Relaxed structures: LaIrBiO6

In LaIrBiO6, every Ir atom was replaced by Ti, Ru, Rh or Pt. Each began in the structure of LaIrBiO6, and the atoms and the lattice relaxed within its symmetry.

LaIrBiO6 (P312), spin-polarized, relaxed in r2SCAN:
{"group": "P312", "cell": {"a": 5.504, "c": 5.057}, "sites": [["Bi", "1b", 0, 0, 0.5], ["Ir", "1f", "2/3", "1/3", 0.5], ["La", "1c", "1/3", "2/3", 0], ["O", "6l", 0.3644, 0.0394, 0.2855]]}

LaIrBiO6 (P312), spin-polarized, relaxed in PBEsol:
{"group": "P312", "cell": {"a": 5.521, "c": 4.97}, "sites": [["Bi", "1b", 0, 0, 0.5], ["Ir", "1f", "2/3", "1/3", 0.5], ["La", "1c", "1/3", "2/3", 0], ["O", "6l", 0.3692, 0.041, 0.2826]]}

LaIrBiO6 (P312), spin-polarized, relaxed in r2SCAN+rVV10:
{"group": "P312", "cell": {"a": 5.495, "c": 5.016}, "sites": [["Bi", "1b", 0, 0, 0.5], ["Ir", "1f", "2/3", "1/3", 0.5], ["La", "1c", "1/3", "2/3", 0], ["O", "6l", 0.364, 0.0396, 0.284]]}

LaIrBiO6 (P312), spin-polarized, relaxed in HSE06:
{"group": "P312", "cell": {"a": 5.427, "c": 5.118}, "sites": [["Bi", "1b", 0, 0, 0.5], ["Ir", "1f", "2/3", "1/3", 0.5], ["La", "1c", "1/3", "2/3", 0], ["O", "6l", 0.3548, 0.0345, 0.2889]]}

LaTiBiO6 (P312), relaxed in r2SCAN:
{"group": "P312", "cell": {"a": 5.359, "c": 5.185}, "sites": [["Bi", "1b", 0, 0, 0.5], ["La", "1c", "1/3", "2/3", 0], ["O", "6l", 0.3505, 0.0452, 0.2833], ["Ti", "1f", "2/3", "1/3", 0.5]]}

LaTiBiO6 (P312), relaxed in PBEsol:
{"group": "P312", "cell": {"a": 5.347, "c": 5.148}, "sites": [["Bi", "1b", 0, 0, 0.5], ["La", "1c", "1/3", "2/3", 0], ["O", "6l", 0.3523, 0.0446, 0.281], ["Ti", "1f", "2/3", "1/3", 0.5]]}

LaTiBiO6 (P312), relaxed in r2SCAN+rVV10:
{"group": "P312", "cell": {"a": 5.349, "c": 5.15}, "sites": [["Bi", "1b", 0, 0, 0.5], ["La", "1c", "1/3", "2/3", 0], ["O", "6l", 0.3505, 0.0457, 0.2818], ["Ti", "1f", "2/3", "1/3", 0.5]]}

LaRuBiO6 (P312), spin-polarized, relaxed in PBEsol:
{"group": "P312", "cell": {"a": 5.485, "c": 5.009}, "sites": [["Bi", "1b", 0, 0, 0.5], ["La", "1c", "1/3", "2/3", 0], ["O", "6l", 0.3704, 0.0426, 0.2828], ["Ru", "1f", "2/3", "1/3", 0.5]]}

LaRuBiO6 (P312), spin-polarized, relaxed in r2SCAN+rVV10:
{"group": "P312", "cell": {"a": 5.472, "c": 5.039}, "sites": [["Bi", "1b", 0, 0, 0.5], ["La", "1c", "1/3", "2/3", 0], ["O", "6l", 0.3665, 0.0427, 0.2832], ["Ru", "1f", "2/3", "1/3", 0.5]]}

LaRuBiO6 (P312), spin-polarized, relaxed in HSE06:
{"group": "P312", "cell": {"a": 5.445, "c": 5.094}, "sites": [["Bi", "1b", 0, 0, 0.5], ["La", "1c", "1/3", "2/3", 0], ["O", "6l", 0.3658, 0.0423, 0.2869], ["Ru", "1f", "2/3", "1/3", 0.5]]}

LaRhBiO6 (P312), spin-polarized, relaxed in PBEsol:
{"group": "P312", "cell": {"a": 5.414, "c": 5.077}, "sites": [["Bi", "1b", 0, 0, 0.5], ["La", "1c", "1/3", "2/3", 0], ["O", "6l", 0.3605, 0.039, 0.2833], ["Rh", "1f", "2/3", "1/3", 0.5]]}

LaRhBiO6 (P312), spin-polarized, relaxed in r2SCAN+rVV10:
{"group": "P312", "cell": {"a": 5.393, "c": 5.121}, "sites": [["Bi", "1b", 0, 0, 0.5], ["La", "1c", "1/3", "2/3", 0], ["O", "6l", 0.3557, 0.0383, 0.2843], ["Rh", "1f", "2/3", "1/3", 0.5]]}

LaRhBiO6 (P312), spin-polarized, relaxed in HSE06:
{"group": "P312", "cell": {"a": 5.357, "c": 5.18}, "sites": [["Bi", "1b", 0, 0, 0.5], ["La", "1c", "1/3", "2/3", 0], ["O", "6l", 0.3512, 0.035, 0.2887], ["Rh", "1f", "2/3", "1/3", 0.5]]}

LaPtBiO6 (P312), relaxed in PBEsol:
{"group": "P312", "cell": {"a": 5.435, "c": 5.092}, "sites": [["Bi", "1b", 0, 0, 0.5], ["La", "1c", "1/3", "2/3", 0], ["O", "6l", 0.3558, 0.0361, 0.2825], ["Pt", "1f", "2/3", "1/3", 0.5]]}

LaPtBiO6 (P312), relaxed in r2SCAN+rVV10:
{"group": "P312", "cell": {"a": 5.414, "c": 5.134}, "sites": [["Bi", "1b", 0, 0, 0.5], ["La", "1c", "1/3", "2/3", 0], ["O", "6l", 0.3518, 0.036, 0.283], ["Pt", "1f", "2/3", "1/3", 0.5]]}

LaPtBiO6 (P312), relaxed in HSE06:
{"group": "P312", "cell": {"a": 5.386, "c": 5.178}, "sites": [["Bi", "1b", 0, 0, 0.5], ["La", "1c", "1/3", "2/3", 0], ["O", "6l", 0.349, 0.035, 0.2866], ["Pt", "1f", "2/3", "1/3", 0.5]]}
